Relaxed structures: Fd-3m C(100) on P-4m2 Si3Ge(110) [diamond structure (100)]

5 cells of C(100) on 1 of Si3Ge(110), with [031] along [1-10]; the film is strained by −2.3% and −2.8% in the plane and +0.6% along its normal. The learned potential PET-MAD placed the film on the substrate, for up to three pairs of terminations. DFT then relaxed up to 6 Å on each side of the interface, with the rest of the substrate held and the rest of the film rigid, and the same atoms of each slab alone.

The strained slab of Fd-3m C(100) alone (C80H10), relaxed in r2SCAN+rVV10:
90
Lattice="5.4703 0 0 0 5.496 0 0 0 28" pbc="T T F"
C 5.12 3.594 6.76
C 3.642 1.599 6.974
C 2.409 2.213 6.957
C 2.558 4.859 6.966
C 1.326 5.47 6.965
C 4.664 2.491 7.604
C 0.322 4.568 7.614
C 3.511 0.279 7.659
C 1.464 1.292 7.657
C 2.481 3.537 7.667
C 0.307 1.871 8.493
C 4.667 5.204 8.498
C 3.598 3.066 8.608
C 1.364 4.006 8.611
C 2.487 0.783 8.695
C 5.224 0.789 9.413
C 3.043 1.906 9.506
C 0.831 2.951 9.474
C 4.146 4.118 9.47
C 1.93 5.157 9.51
C 0.832 0.232 10.364
C 4.141 1.34 10.363
C 1.937 2.433 10.382
C 5.222 3.533 10.368
C 3.039 4.633 10.382
C 3.582 0.235 11.265
C 1.394 1.335 11.265
C 4.676 2.434 11.265
C 2.488 3.533 11.265
C 0.3 4.632 11.265
C 2.488 0.785 12.16
C 0.3 1.884 12.16
C 3.582 2.983 12.16
C 1.394 4.082 12.16
C 4.676 5.182 12.16
C 5.223 0.785 13.055
C 3.035 1.884 13.055
C 0.847 2.983 13.055
C 4.129 4.082 13.055
C 1.941 5.182 13.055
C 0.847 0.235 13.95
C 4.129 1.335 13.95
C 1.941 2.434 13.95
C 5.223 3.533 13.95
C 3.035 4.632 13.95
C 3.582 0.235 14.845
C 1.394 1.335 14.845
C 4.676 2.434 14.845
C 2.488 3.533 14.845
C 0.3 4.632 14.845
C 2.488 0.785 15.74
C 0.3 1.884 15.74
C 3.582 2.983 15.74
C 1.394 4.082 15.74
C 4.676 5.182 15.74
C 5.224 0.784 16.631
C 3.036 1.883 16.631
C 0.848 2.983 16.631
C 4.13 4.082 16.631
C 1.942 5.181 16.631
C 0.848 0.235 17.524
C 4.13 1.334 17.524
C 1.942 2.433 17.524
C 5.224 3.532 17.524
C 3.036 4.631 17.524
C 3.585 0.233 18.413
C 1.397 1.333 18.413
C 4.679 2.432 18.413
C 2.491 3.531 18.413
C 0.303 4.63 18.413
C 2.493 0.781 19.316
C 0.304 1.881 19.316
C 3.587 2.98 19.316
C 1.399 4.079 19.316
C 4.681 5.178 19.316
C 5.094 0.849 20.156
C 2.906 1.948 20.156
C 0.718 3.047 20.156
C 4 4.146 20.156
C 1.812 5.246 20.156
H 0.909 0.195 20.397
H 4.191 1.294 20.397
H 2.003 2.393 20.397
H 5.285 3.493 20.397
H 3.097 4.592 20.397
H 5.415 0.698 21.192
H 3.227 1.798 21.192
H 1.039 2.897 21.192
H 4.321 3.996 21.192
H 2.133 5.095 21.192
